Relaxed structures from a DFT study of the reaction Si-O + H2O → Si-OH + H-O of one molecule with one Si-O bond in fluorosilicate glass (SiOF) with 7% F (modelled as Si36F8O68)

They can include metastable forms, forms that only their symmetry keeps from distorting, and reference structures, such as a clean host or a free molecule. Many lattices were held, and may come from another functional. Learned potentials proposed many of the starting structures, and made any amorphous part.

A cell of the film with the gas or its products, at a minimum along the reaction's path (8 F, 2 H, 69 O and 36 Si atoms), relaxed in r2SCAN+rVV10:
115
Lattice="12.0532 0.0236 -0.2607 0.0233 12.0602 -0.1696 -0.2632 -0.1715 11.6149" pbc="T T T"
O 5.787 3.524 -0.141
Si 4.078 11.252 -0.074
O 10.946 2.48 0.075
O 3.359 7.238 0.12
O 9.02 0.726 0.437
O 11.086 8.536 0.444
O 5.583 11.14 0.53
O 7.114 7.212 0.72
O 3.575 2.554 0.997
O 3.071 0.013 1.072
Si 4.824 3.583 1.147
Si 9.948 1.822 1.182
O 4.289 5.08 1.256
Si 3.529 6.461 1.526
O 8.934 2.896 1.833
Si 3.021 1.366 1.95
Si 10.75 8.366 2.01
F 7.463 10.221 2.05
Si 6.153 11.101 2.029
O 8.349 5.418 2.146
O 2.033 6.311 2.111
Si 7.914 6.973 2.099
O 9.222 7.905 2.209
O 10.897 1.175 2.3
O 1.497 1.616 2.384
O 5.728 3.059 2.398
O 11.71 7.22 2.631
O 4.411 7.26 2.627
O 6.504 0.518 2.726
O 11.034 9.805 2.691
Si 8.9 4.115 2.887
O 4.995 10.421 2.915
O 4.029 1.197 3.227
Si 0.254 1.271 3.342
Si 5.564 1.722 3.3
O 10.408 4.359 3.396
Si 1.039 6.517 3.355
O 6.938 7.258 3.352
O 3.325 3.883 3.76
H 2.394 4.156 3.771
O 0.488 11.878 3.841
Si 5.422 7.249 3.891
O 0.801 5.022 3.952
Si 11.562 10.658 3.956
O 8.011 3.76 4.192
Si 11.711 4.053 4.268
O 2.793 9.727 4.269
Si 4.391 9.967 4.326
O 0.126 2.49 4.412
O 1.693 7.394 4.542
H 3.594 3.915 4.689
O 10.287 11.283 4.72
O 6.12 2.038 4.793
O 5.116 8.584 4.754
O 5.196 6.015 4.925
O 8.72 1.364 5.025
Si 7.617 2.539 5.157
Si 1.756 8.876 5.191
O 0.333 9.628 5.171
O 4.675 11.093 5.439
F 7.512 10.036 5.48
O 11.48 4.427 5.824
Si 9.683 0.364 5.85
F 11.355 7.015 6.061
F 10.862 1.206 6.482
Si 4.855 5.832 6.492
O 3.707 4.658 6.648
F 7.619 3.019 6.661
O 2.219 8.769 6.733
Si 11.86 5.685 6.759
Si 7.713 10.641 6.933
O 8.904 11.723 6.884
Si 4.814 11.126 7.042
O 1.403 5.815 7.226
O 4.247 7.159 7.152
O 6.168 5.414 7.306
O 6.371 11.415 7.383
Si 2.518 4.77 7.748
Si 3.452 8.432 7.722
O 4.441 9.711 7.727
O 3.841 0.243 7.758
O 8.088 9.426 7.924
O 1.753 3.388 8.064
O 11.164 5.505 8.181
O 8.531 5.518 8.34
Si 6.98 5.201 8.677
F 3.196 5.275 9.091
Si 3.646 0.872 9.23
O 11.756 2.334 9.205
O 6.766 3.695 9.21
Si 9.904 5.429 9.175
O 2.968 8.113 9.228
O 4.577 2.189 9.337
Si 1.27 2.627 9.414
O 2.102 1.262 9.5
Si 8.512 9.592 9.484
O 9.327 1.434 9.634
O 10.084 9.249 9.678
O 6.525 6.221 9.84
O 8.177 11.119 9.857
O 9.901 4.035 9.962
Si 10.43 2.525 10.101
Si 5.938 2.642 10.097
O 4.058 11.807 10.129
O 10.043 6.639 10.237
F 0.229 7.92 10.229
O 6.818 1.314 10.375
O 7.715 8.553 10.402
Si 8.245 0.582 10.508
Si 10.795 8.048 10.496
F 1.586 3.583 10.642
Si 3.558 8.234 10.733
O 5.169 8.255 10.674
Si 6.573 7.499 10.816
O 3.103 9.656 11.344

A cell of the film after the reaction (8 F, 2 H, 69 O and 36 Si atoms), relaxed in r2SCAN+rVV10:
115
Lattice="12.0532 0.0236 -0.2607 0.0233 12.0602 -0.1696 -0.2632 -0.1715 11.6149" pbc="T T T"
O 3.312 10.031 -0.142
O 10.692 2.581 0.089
O 5.681 3.072 0.233
O 3.566 7.409 0.182
O 2.679 0.509 0.285
O 8.842 0.744 0.388
O 11.005 8.46 0.463
O 5.196 11.799 0.596
O 7.138 7.424 0.787
Si 9.712 1.851 1.165
O 4.344 5.12 1.214
Si 4.738 3.577 1.442
O 3.37 2.739 1.523
Si 3.622 6.528 1.536
Si 2.559 1.36 1.652
O 8.684 2.91 1.835
F 7.305 10.901 1.761
O 1.006 1.69 1.915
O 8.433 5.487 1.971
Si 10.769 8.34 2.049
Si 5.861 11.494 2.029
O 2.099 6.405 2.058
Si 7.941 7.02 2.129
O 10.591 1.182 2.331
O 9.231 7.958 2.35
O 11.755 7.195 2.622
Si 9.03 4.212 2.728
O 4.466 7.19 2.748
O 11.087 9.783 2.695
O 3.148 0.42 2.83
O 5.033 10.336 2.786
O 5.533 3.344 2.853
O 10.638 4.309 2.873
O 6.026 0.772 3.072
Si 0.05 1.29 3.144
Si 1.117 6.535 3.329
O 6.986 7.083 3.428
O 0.473 11.922 3.612
H 3.337 0.861 3.687
Si 5.624 2.103 3.898
O 0.936 5.035 3.916
Si 11.641 10.699 3.896
Si 11.773 4.059 3.999
Si 5.486 7.19 4.004
O 8.445 4.056 4.231
O 0.147 2.476 4.256
Si 4.527 9.957 4.26
O 2.937 9.732 4.366
O 1.735 7.447 4.514
O 4.186 1.971 4.672
O 10.413 11.369 4.703
O 5.278 8.609 4.755
O 6.712 2.322 5.071
O 5.185 6.026 5.107
O 0.46 9.743 5.142
O 9.288 1.711 5.221
Si 1.833 8.902 5.215
Si 8.194 2.894 5.312
O 4.909 11.165 5.268
F 7.794 10.058 5.371
O 11.225 4.438 5.482
H 4.194 1.707 5.605
F 11.051 7.031 5.621
Si 9.998 0.445 5.932
Si 11.482 5.73 6.419
F 11.289 0.974 6.676
Si 4.728 5.866 6.66
F 8.268 3.507 6.769
O 3.426 4.881 6.776
O 2.217 8.733 6.78
Si 7.939 10.653 6.831
O 9.051 11.817 6.844
Si 5.01 11.208 6.877
O 0.993 5.881 7.033
O 4.352 7.299 7.278
O 6.561 11.351 7.279
O 4.188 0.483 7.505
O 5.911 5.253 7.567
O 4.415 9.889 7.566
Si 2.124 4.974 7.73
O 10.625 5.62 7.748
Si 3.501 8.573 7.758
O 8.32 9.439 7.82
O 1.447 3.558 8.099
O 8.217 5.675 8.723
Si 3.684 0.894 8.993
O 2.102 1.204 8.963
Si 6.685 5.265 8.983
Si 9.759 5.456 9.086
F 2.58 5.647 9.092
Si 1.258 2.521 9.328
O 3.114 8.386 9.313
O 11.79 2.174 9.383
Si 8.601 9.55 9.416
O 4.461 2.228 9.477
O 9.283 1.399 9.596
O 6.578 3.805 9.659
O 9.951 3.993 9.701
O 10.158 9.207 9.691
O 8.197 11.057 9.819
O 4.002 11.69 9.783
O 6.098 6.372 10.015
Si 10.375 2.497 10.084
O 6.737 1.234 10.239
O 10.247 6.563 10.158
O 7.761 8.454 10.235
Si 5.811 2.556 10.322
Si 8.179 0.537 10.433
F 0.346 7.984 10.369
Si 10.87 8.007 10.514
F 1.852 3.213 10.63
Si 3.643 8.491 10.842
Si 6.515 7.674 10.886
O 5.257 8.679 10.852
Si 3.608 11.363 11.319

A cell of the film with the gas or its products, at a minimum along the reaction's path (8 F, 2 H, 69 O and 36 Si atoms), relaxed in r2SCAN+rVV10:
115
Lattice="12.0532 0.0236 -0.2607 0.0233 12.0602 -0.1696 -0.2632 -0.1715 11.6149" pbc="T T T"
O 5.692 3.748 -0.145
Si 4.122 11.34 -0.054
O 10.889 2.601 0.099
O 3.09 7.423 0.127
O 8.947 0.871 0.469
O 11.096 8.489 0.515
O 5.598 11.083 0.579
O 7.126 7.107 0.667
O 3.493 2.647 0.903
Si 4.658 3.77 1.083
O 3.155 0.083 1.151
Si 9.874 1.971 1.205
O 3.988 5.209 1.204
Si 3.304 6.627 1.507
O 8.862 3.058 1.838
Si 2.909 1.493 1.883
O 1.835 6.485 2.137
Si 7.859 7.046 2.108
Si 10.664 8.428 2.067
Si 6.062 11.324 2.099
O 1.347 1.685 2.194
O 9.097 8.073 2.185
O 8.409 5.553 2.343
F 7.444 10.605 2.331
O 10.787 1.339 2.363
O 5.468 3.383 2.447
O 6.204 0.837 2.589
O 4.266 7.381 2.575
O 10.96 9.882 2.707
O 11.532 7.268 2.796
Si 8.891 4.183 2.995
O 4.905 10.682 3.009
Si 0.206 1.344 3.282
O 3.76 1.569 3.284
Si 5.327 2.009 3.302
O 6.795 7.376 3.273
Si 0.911 6.603 3.443
O 10.399 4.289 3.541
O 0.463 11.926 3.708
Si 5.288 7.364 3.832
Si 11.52 10.763 3.942
O 0.781 5.097 4.014
O 7.953 3.775 4.248
Si 11.769 4.064 4.339
O 2.703 9.849 4.269
O 0.231 2.509 4.427
Si 4.293 10.103 4.367
O 1.614 7.507 4.583
O 5.023 8.7 4.706
O 10.277 11.463 4.692
O 5.909 2.226 4.793
O 5.051 6.114 4.848
O 8.384 1.258 4.982
Si 7.447 2.563 5.168
Si 1.683 8.996 5.211
O 0.257 9.74 5.187
O 4.553 11.171 5.54
F 7.442 9.995 5.588
Si 9.515 0.446 5.811
O 11.584 4.395 5.914
F 11.368 6.988 6.027
H 0.7 1.369 6.356
F 10.514 1.531 6.386
Si 4.799 5.916 6.436
H 2.026 0.667 6.718
F 7.503 2.982 6.69
O 3.703 4.723 6.682
O 2.192 8.903 6.739
Si 11.899 5.71 6.801
O 1.07 0.638 6.872
O 8.879 11.726 6.884
Si 7.669 10.673 7.005
O 4.205 7.25 7.11
Si 4.768 11.196 7.132
O 6.172 5.547 7.188
O 1.428 5.89 7.315
O 6.335 11.486 7.418
Si 3.41 8.504 7.721
Si 2.545 4.827 7.803
O 4.411 9.778 7.817
O 3.808 0.325 7.862
O 1.771 3.445 8.114
O 8.029 9.505 8.055
O 11.169 5.592 8.211
O 8.534 5.581 8.258
Si 6.964 5.359 8.579
F 3.246 5.317 9.143
O 11.723 2.411 9.232
O 6.697 3.895 9.199
Si 9.872 5.531 9.154
O 2.915 8.144 9.212
Si 3.645 1.015 9.318
O 4.549 2.355 9.328
Si 1.238 2.709 9.46
Si 8.403 9.745 9.621
O 2.114 1.38 9.666
O 9.277 1.555 9.656
O 6.542 6.449 9.686
O 9.966 9.421 9.882
O 8.046 11.288 9.897
O 9.871 4.151 9.97
Si 10.393 2.637 10.117
Si 5.884 2.85 10.102
O 9.938 6.777 10.184
F 0.12 8.072 10.2
O 4.148 -0.049 10.401
O 6.777 1.544 10.429
Si 8.172 0.749 10.54
Si 10.716 8.151 10.547
O 7.563 8.758 10.56
F 1.49 3.726 10.659
Si 3.45 8.326 10.726
Si 6.514 7.568 10.838
O 5.05 8.207 10.81
O 3.072 9.814 11.226

A cell of the film with the gas or its products, at a minimum along the reaction's path (8 F, 2 H, 69 O and 36 Si atoms), relaxed in r2SCAN+rVV10:
115
Lattice="12.0532 0.0236 -0.2607 0.0233 12.0602 -0.1696 -0.2632 -0.1715 11.6149" pbc="T T T"
Si 4.146 11.389 -0.203
O 3.047 7.512 0.102
O 11.267 8.507 0.432
O 7.304 6.827 0.491
O 5.602 11.119 0.475
O 8.657 0.96 0.647
O 10.284 3.045 0.606
O 3.254 2.729 0.923
O 4.068 5.243 0.942
O 3.139 0.11 0.993
Si 4.551 3.724 1.006
Si 3.339 6.6 1.399
Si 9.496 1.992 1.56
Si 2.799 1.451 1.83
Si 7.897 6.968 1.994
O 9.229 7.863 1.976
Si 10.76 8.336 1.952
Si 5.99 11.347 2.016
O 1.906 6.296 2.059
O 1.227 1.488 2.179
F 7.356 10.626 2.33
O 10.624 1.214 2.409
O 5.318 3.393 2.411
O 6.13 0.855 2.514
O 8.467 2.845 2.457
O 4.284 7.312 2.503
O 8.161 5.49 2.595
O 11.626 7.19 2.681
O 10.948 9.768 2.682
O 6.826 7.717 2.931
O 4.77 10.726 2.868
O 3.686 1.517 3.211
Si 5.246 2.002 3.249
Si 0.072 1.254 3.283
Si 8.705 4.184 3.343
Si 0.981 6.505 3.353
O 10.291 4.331 3.576
Si 5.409 7.493 3.652
O 0.32 11.875 3.812
O 0.751 5.032 3.972
Si 11.442 10.629 3.953
O 0.113 2.484 4.342
Si 11.699 4.04 4.296
O 2.665 9.885 4.308
Si 4.254 10.162 4.276
O 1.709 7.467 4.426
O 5.019 8.772 4.551
O 5.874 2.205 4.722
O 7.949 3.867 4.748
O 5.536 6.271 4.699
O 10.13 11.241 4.69
O 8.36 1.234 5.053
Si 1.691 8.902 5.172
O 0.241 9.628 5.186
Si 7.344 2.484 5.325
O 4.615 11.221 5.43
F 7.374 9.88 5.708
Si 9.438 0.289 5.796
O 11.548 4.337 5.878
F 11.752 6.918 5.98
O 4.027 4.804 6.162
Si 5.126 5.989 6.234
F 10.596 1.249 6.343
O 2.216 8.684 6.686
F 7.204 2.617 6.895
O 8.822 11.649 6.923
Si 0.046 5.551 7.021
O 4.438 7.254 6.959
Si 4.716 11.207 7.037
O 2.53 2.946 7.147
O 6.414 5.534 7.092
Si 7.579 10.632 7.09
H 1.585 2.704 7.2
O 1.641 5.476 7.194
Si 2.926 4.494 7.296
O 6.266 11.507 7.424
H 11.539 2.014 7.625
Si 3.517 8.395 7.613
O 4.378 9.764 7.673
O 3.688 0.269 7.762
O 0.17 2.579 8.234
O 11.342 5.655 8.155
O 7.91 9.516 8.197
O 8.714 5.381 8.316
Si 7.108 5.377 8.538
F 3.649 4.865 8.668
O 4.633 2.328 9.092
Si 10.093 5.478 9.141
O 3.119 7.984 9.125
Si 3.644 1.06 9.164
O 6.67 4.021 9.287
O 6.735 6.636 9.473
O 2.135 1.42 9.604
Si 0.94 2.474 9.657
Si 8.42 9.76 9.722
O 9.988 9.39 9.845
F 1.516 3.929 9.905
O 9.464 1.582 9.993
Si 5.88 2.819 9.993
O 10.295 4.129 9.982
O 8.183 11.321 10.008
O 10.079 6.751 10.145
F 0.196 8.15 10.057
O 6.859 1.558 10.223
O 4.192 0.051 10.296
Si 10.82 8.153 10.468
Si 8.195 0.788 10.646
Si 10.43 2.698 10.672
Si 3.541 8.29 10.658
O 7.6 8.813 10.727
O -0.097 2.131 10.836
Si 6.622 7.525 10.803
O 5.118 8.063 10.906
O 3.186 9.833 10.995
O 5.324 3.298 11.427

A cell of the film after the reaction (8 F, 2 H, 69 O and 36 Si atoms), relaxed in r2SCAN+rVV10:
115
Lattice="12.0532 0.0236 -0.2607 0.0233 12.0602 -0.1696 -0.2632 -0.1715 11.6149" pbc="T T T"
O 5.608 3.471 -0.163
Si 4.157 11.361 -0.207
O 3.025 7.479 0.091
O 11.301 8.436 0.427
O 7.341 6.806 0.496
O 5.618 11.127 0.472
O 10.351 3.011 0.638
O 8.654 0.968 0.673
O 3.252 2.72 0.908
O 4.059 5.234 0.948
O 3.154 0.108 0.966
Si 4.545 3.717 1.01
Si 3.327 6.589 1.402
Si 9.518 1.987 1.577
Si 2.781 1.438 1.803
Si 10.779 8.312 1.946
Si 7.922 6.954 2.006
O 9.236 7.874 1.981
Si 5.98 11.349 2.021
O 1.209 1.439 2.143
O 1.904 6.284 2.08
O 5.292 3.391 2.426
F 7.34 10.629 2.359
O 6.105 0.857 2.528
O 10.613 1.192 2.458
O 8.496 2.859 2.462
O 4.279 7.319 2.49
O 8.214 5.493 2.637
O 10.998 9.752 2.644
O 11.616 7.162 2.703
O 4.744 10.721 2.849
O 6.828 7.69 2.929
O 3.646 1.511 3.203
Si 0.079 1.228 3.282
Si 5.207 1.997 3.252
Si 8.72 4.17 3.387
Si 0.978 6.495 3.376
Si 5.404 7.489 3.64
O 10.297 4.299 3.698
O 0.328 11.856 3.825
Si 11.433 10.612 3.939
O 0.758 5.029 4.01
O 0.185 2.471 4.316
Si 11.741 4.003 4.337
O 2.665 9.887 4.337
Si 4.253 10.161 4.268
O 1.708 7.468 4.438
O 5.03 8.776 4.535
O 10.082 11.195 4.623
O 5.796 2.206 4.742
O 5.501 6.266 4.692
O 7.908 3.827 4.754
O 8.245 1.16 5.003
Si 1.68 8.903 5.185
O 0.223 9.615 5.189
Si 7.291 2.442 5.319
O 4.638 11.233 5.407
Si 9.415 0.284 5.709
F 7.401 9.861 5.717
O 11.676 4.238 5.941
F 11.742 6.834 5.976
F 10.562 1.308 6.086
O 4.02 4.814 6.21
Si 5.123 6.008 6.238
O 2.196 8.68 6.703
H 3.014 2.373 6.755
F 7.159 2.568 6.89
O 8.858 11.664 6.881
O 4.442 7.285 6.951
Si 4.745 11.228 7.015
Si 0.072 5.509 7.065
O 6.415 5.554 7.088
Si 7.625 10.641 7.081
O 2.45 2.998 7.233
O 1.664 5.506 7.29
H 0.122 2.478 7.418
Si 2.947 4.536 7.38
O 6.295 11.5 7.408
Si 3.512 8.418 7.615
O 3.749 0.349 7.706
O 4.342 9.808 7.664
O 11.337 5.599 8.177
O 7.955 9.54 8.204
O -0.109 2.346 8.344
O 8.708 5.348 8.308
Si 7.107 5.372 8.534
F 3.705 4.9 8.73
O 4.613 2.32 9.147
O 3.144 7.99 9.129
Si 3.644 1.033 9.176
Si 10.075 5.451 9.155
O 6.638 4.021 9.271
O 6.75 6.629 9.477
O 2.122 1.36 9.564
Si 0.92 2.423 9.568
F 1.55 3.881 9.722
Si 8.426 9.772 9.743
O 9.992 9.404 9.899
O 9.501 1.569 10.04
Si 5.886 2.818 10.013
O 10.253 4.14 10.048
F 0.184 8.134 10.025
O 8.177 11.328 10.035
O 10.05 6.761 10.11
O 4.19 -0.03 10.249
O 6.881 1.57 10.229
Si 10.82 8.139 10.462
Si 8.216 0.797 10.668
Si 10.478 2.693 10.69
Si 3.549 8.26 10.673
O 7.585 8.816 10.724
Si 6.636 7.507 10.816
O -0.029 2.202 10.857
O 5.12 8.012 10.941
O 3.197 9.796 11.035

A cell of the film after the gas was taken out (8 F, 68 O and 36 Si atoms), relaxed in r2SCAN+rVV10:
112
Lattice="12.0532 0.0236 -0.2607 0.0233 12.0602 -0.1696 -0.2632 -0.1715 11.6149" pbc="T T T"
O 5.658 3.742 -0.139
Si 4.07 11.306 -0.034
O 10.866 2.621 0.134
O 3.232 7.324 0.086
O 8.933 0.869 0.474
O 11.068 8.513 0.481
O 5.574 11.087 0.548
O 7.071 7.22 0.684
O 3.516 2.583 0.958
Si 4.676 3.713 1.13
O 3.126 0.03 1.205
Si 9.866 1.951 1.231
O 3.987 5.135 1.328
Si 3.357 6.597 1.515
O 8.856 3.016 1.901
Si 2.943 1.44 1.959
Si 10.669 8.437 2.04
O 1.863 6.547 2.103
Si 7.847 7.067 2.094
Si 6.072 11.25 2.067
O 8.361 5.544 2.22
O 9.11 8.063 2.191
F 7.429 10.47 2.241
O 10.808 1.28 2.341
O 1.394 1.659 2.304
O 5.546 3.295 2.446
O 6.285 0.74 2.615
O 4.31 7.371 2.574
O 10.982 9.89 2.678
O 11.555 7.284 2.754
Si 8.881 4.23 2.963
O 4.912 10.614 2.978
Si 0.192 1.351 3.333
O 3.853 1.495 3.324
Si 5.425 1.928 3.318
O 6.826 7.352 3.31
Si 0.931 6.619 3.406
O 10.395 4.41 3.47
Si 5.31 7.347 3.849
O 0.425 11.956 3.828
Si 11.489 10.747 3.95
O 0.802 5.107 3.96
O 7.965 3.888 4.254
Si 11.742 4.127 4.293
O 2.705 9.838 4.269
O 0.143 2.561 4.412
Si 4.3 10.081 4.357
O 1.608 7.502 4.578
O 5.026 8.681 4.721
O 10.204 11.373 4.698
O 6.055 2.164 4.788
O 5.05 6.097 4.857
O 8.636 1.449 5.013
Si 7.553 2.64 5.176
Si 1.676 8.99 5.205
O 0.248 9.733 5.19
O 4.572 11.167 5.51
F 7.431 10.077 5.556
Si 9.605 0.45 5.835
O 11.528 4.486 5.858
F 11.33 7.075 6.097
Si 4.772 5.907 6.442
F 10.789 1.292 6.459
F 7.545 3.064 6.697
O 3.666 4.722 6.675
O 2.168 8.908 6.739
Si 11.861 5.755 6.797
O 8.832 11.818 6.879
Si 7.649 10.732 6.984
O 4.169 7.243 7.104
Si 4.745 11.201 7.108
O 6.133 5.548 7.219
O 1.394 5.919 7.3
O 6.305 11.508 7.423
Si 3.392 8.507 7.714
O 3.771 0.306 7.849
Si 2.503 4.848 7.79
O 4.401 9.773 7.784
O 8.045 9.552 8.01
O 1.71 3.483 8.125
O 11.142 5.566 8.208
O 8.504 5.547 8.259
Si 6.935 5.337 8.598
F 3.21 5.337 9.128
O 6.643 3.868 9.199
Si 9.844 5.54 9.152
O 2.892 8.163 9.208
Si 3.581 0.984 9.299
O 11.695 2.468 9.274
O 4.492 2.319 9.362
Si 1.215 2.738 9.476
O 2.034 1.362 9.574
Si 8.424 9.771 9.577
O 9.247 1.604 9.68
O 6.556 6.419 9.731
O 9.993 9.457 9.83
O 8.057 11.307 9.879
O 9.847 4.196 10.027
Si 5.837 2.826 10.113
O 9.909 6.818 10.14
Si 10.362 2.679 10.159
F 0.121 8.067 10.189
O 4.018 -0.089 10.404
O 6.74 1.527 10.444
Si 8.154 0.763 10.549
Si 10.708 8.176 10.512
O 7.607 8.758 10.507
F 1.544 3.695 10.7
Si 3.474 8.308 10.708
O 5.082 8.289 10.694
Si 6.523 7.607 10.811
O 3.043 9.753 11.292

A cell of the film with the gas or its products, at a minimum along the reaction's path (8 F, 2 H, 69 O and 36 Si atoms), relaxed in r2SCAN+rVV10:
115
Lattice="11.5914 -0.0916 -0.1831 -0.0939 12.4355 0.1593 -0.1826 0.161 11.8605" pbc="T T T"
O 10.132 3.275 -0.081
O 5.331 3.168 0.003
O 5.013 0.019 0.068
O 10.883 0.71 0.206
F 6.004 7.223 0.295
Si 0.837 7.495 0.288
O 2.064 8.559 0.279
Si 8.945 4.218 0.455
O 1.431 6.008 0.509
O 8.92 11.215 0.612
Si 10.488 11.575 0.607
Si 2.846 5.31 0.796
Si 7.476 10.56 0.818
O 7.751 3.305 1.021
Si 6.213 3.014 1.335
O 2.594 3.806 1.328
O 11.429 7.769 1.315
O 7.607 9.009 1.284
Si 5.532 0.069 1.606
Si 6.651 7.754 1.636
O 9.542 5.112 1.657
O 6.107 1.537 1.937
F 3.588 6.138 1.927
O 6.592 11.376 1.916
O 11.124 11.193 2.031
O 7.451 6.539 2.324
F 5.694 4.049 2.413
H 10.598 1.608 2.515
F 0.933 2.215 2.507
O 5.475 8.194 2.649
O 9.668 1.407 2.697
Si 2.19 3.165 2.743
O 4.206 12.265 2.79
Si 8.83 5.916 2.873
Si 11.258 7.69 2.925
O 3.402 2.272 3.297
O 9.8 7.119 3.305
H 9.462 1.89 3.51
Si 10.761 10.663 3.506
O 11.307 9.146 3.591
O 0.8 6.801 3.727
Si 3.731 0.781 3.82
O 1.759 4.32 3.754
O 9.173 10.806 3.823
O 8.611 4.951 4.159
Si 5.302 7.893 4.222
O 2.362 0.171 4.379
F 5.329 6.338 4.509
Si 0.979 5.449 4.59
O 3.902 8.473 4.748
O 11.139 4.765 4.84
O -0.066 11.575 4.846
O 6.855 11.734 4.846
O 4.842 0.823 4.995
O 6.545 8.576 5.001
Si 8.4 11.343 5.145
Si 9.636 4.415 5.304
O 9.495 2.8 5.398
O 2.048 10.166 5.527
Si 1.403 11.642 5.485
O 9.265 0.174 5.613
Si 5.563 12.008 5.782
O 1.858 5.775 5.9
Si 3.488 9.544 5.884
O 4.592 10.723 5.883
O 8.354 10.108 6.207
Si 7.457 8.775 6.312
Si 9.63 1.525 6.399
O 8.385 7.485 6.483
O 9.341 5.085 6.747
O 11.135 1.491 6.988
O 1.353 12.231 6.982
O 3.002 3.779 7.259
Si 2.228 5.191 7.349
O 3.4 8.815 7.315
O 6.061 12.35 7.277
O 8.562 1.701 7.579
Si 8.938 6.427 7.561
F 6.511 8.917 7.577
Si 0.73 0.76 7.905
O 4.385 1.619 7.931
O 3.098 6.302 8.134
F 0.876 4.929 8.15
O 10.195 7.084 8.315
O 1.079 7.951 8.314
Si 5.488 0.56 8.434
Si 3.2 2.613 8.377
Si 2.697 7.856 8.398
O 1.838 1.763 8.506
O 7.778 6.121 8.642
Si 11.304 8.019 8.986
O 10.905 9.6 8.987
Si 8.046 2.02 9.055
O 7.864 3.599 9.213
O -0.01 12.277 9.23
O 6.636 1.282 9.31
O 4.724 11.864 9.538
Si 7.362 5.03 9.747
O 3.622 3.335 9.757
O 5.756 4.994 9.918
O 3.168 8.296 9.873
Si 0.083 10.865 10.002
O 9.109 1.5 10.145
O 1.645 10.444 10.15
F -0.027 2.487 10.328
Si 4.538 4.27 10.698
O -0.098 7.674 10.721
Si 2.66 9.429 10.912
Si 10.318 2.051 11.056
O 8.15 5.324 11.141
Si 4.973 11.38 11.056
O 3.588 5.405 11.348
O 6.479 10.813 11.268
O 11.02 10.895 11.287
O 3.93 10.224 11.464

A cell of the film with the gas or its products, at a minimum along the reaction's path (8 F, 2 H, 69 O and 36 Si atoms), relaxed in r2SCAN+rVV10:
115
Lattice="11.5914 -0.0916 -0.1831 -0.0939 12.4355 0.1593 -0.1826 0.161 11.8605" pbc="T T T"
O 2.284 8.639 0.198
O 10.72 0.681 0.283
O 5.392 3.264 0.302
Si 9.046 3.966 0.32
F 5.518 7.439 0.263
Si 1.025 7.628 0.32
O 1.552 6.112 0.449
O 8.913 11.109 0.535
Si 7.434 10.512 0.624
Si 10.467 11.517 0.577
O 7.965 2.796 0.653
Si 2.862 5.253 0.756
O 7.491 8.945 1.008
Si 6.509 2.81 1.35
O 2.367 3.803 1.273
Si 5.471 0.002 1.449
Si 6.471 7.789 1.476
O 9.316 4.809 1.663
O 0.232 8.022 1.655
O 6.471 11.244 1.721
O 6.184 1.365 1.942
F 3.681 5.935 1.937
O 7.292 6.466 1.863
O 11.04 11.077 2.02
F 0.616 2.288 2.515
O 4.047 12.281 2.524
F 6.528 3.82 2.567
Si 8.635 5.954 2.583
Si 1.929 3.179 2.686
O 9.686 7.154 2.7
O 5.577 8.275 2.72
Si 11.184 7.682 2.928
O 3.12 2.22 3.177
Si 10.544 10.604 3.482
Si 3.477 0.701 3.585
O 8.933 10.848 3.616
O 1.543 4.328 3.734
O 11.001 9.076 3.705
O 0.495 6.754 4.001
O 8.331 5.463 4.091
O 2.025 12.423 4.221
H 11.02 1.865 4.31
Si 5.223 7.97 4.256
F 5.147 6.409 4.494
O 6.401 11.459 4.524
O 10.755 4.566 4.643
O 3.79 8.619 4.602
Si 0.647 5.286 4.679
O 11.257 11.453 4.659
O 4.538 0.747 4.806
Si 7.999 11.401 4.826
O 8.509 0.485 5.001
O 10.79 1.743 5.241
Si 9.222 4.667 5.175
O 6.375 8.559 5.218
O 8.595 3.174 5.252
Si 1.192 11.64 5.365
O 1.796 10.141 5.496
Si 5.29 11.964 5.602
Si 9.214 1.744 5.689
Si 3.257 9.544 5.82
O 4.29 10.771 6.006
O 1.381 5.337 6.111
O 8.165 10.348 6.057
Si 7.329 9.015 6.431
O 9.247 5.403 6.613
H -0.005 2.256 6.788
O 8.343 7.838 6.779
O 1.282 12.396 6.775
O 6.066 12.45 6.926
O 3.196 8.669 7.157
O 9.122 1.643 7.286
O 2.895 3.622 7.544
Si 2.019 4.974 7.548
Si 8.849 6.585 7.644
O 0.344 2.185 7.699
F 6.425 9.33 7.694
O 4.908 1.967 7.939
Si 1.089 0.789 7.985
O 2.959 6.201 8.034
Si 5.821 0.661 8.204
Si 2.584 7.749 8.319
O 0.969 7.868 8.37
Si 3.485 2.472 8.528
O 10.092 7.072 8.543
F 0.834 4.857 8.598
O 7.674 6.075 8.63
O 2.51 1.19 8.656
Si 8.496 1.976 8.731
O 8.015 3.511 8.867
O 7.196 1.041 8.957
O 10.864 9.627 8.984
Si 11.246 8.042 9.089
O 0.117 12.273 9.126
O 4.931 12.044 9.3
Si 7.434 4.824 9.615
O 3.191 8.245 9.729
O 9.596 1.648 9.852
O 5.856 4.696 9.933
Si 0.123 10.883 9.934
O 3.755 3.079 9.998
O 1.665 10.391 10.015
F 0.5 2.224 10.698
Si 2.765 9.442 10.732
Si 4.635 4.133 10.829
Si 5.073 11.496 10.801
O -0.076 7.845 10.85
Si 10.608 2.01 11.045
O 8.252 5.056 11.003
O 6.563 10.902 11.034
O 4.035 10.317 11.127
O 11.106 10.973 11.24
O 3.631 5.3 11.328
O 4.894 0.249 11.731
O 10.235 3.431 11.71
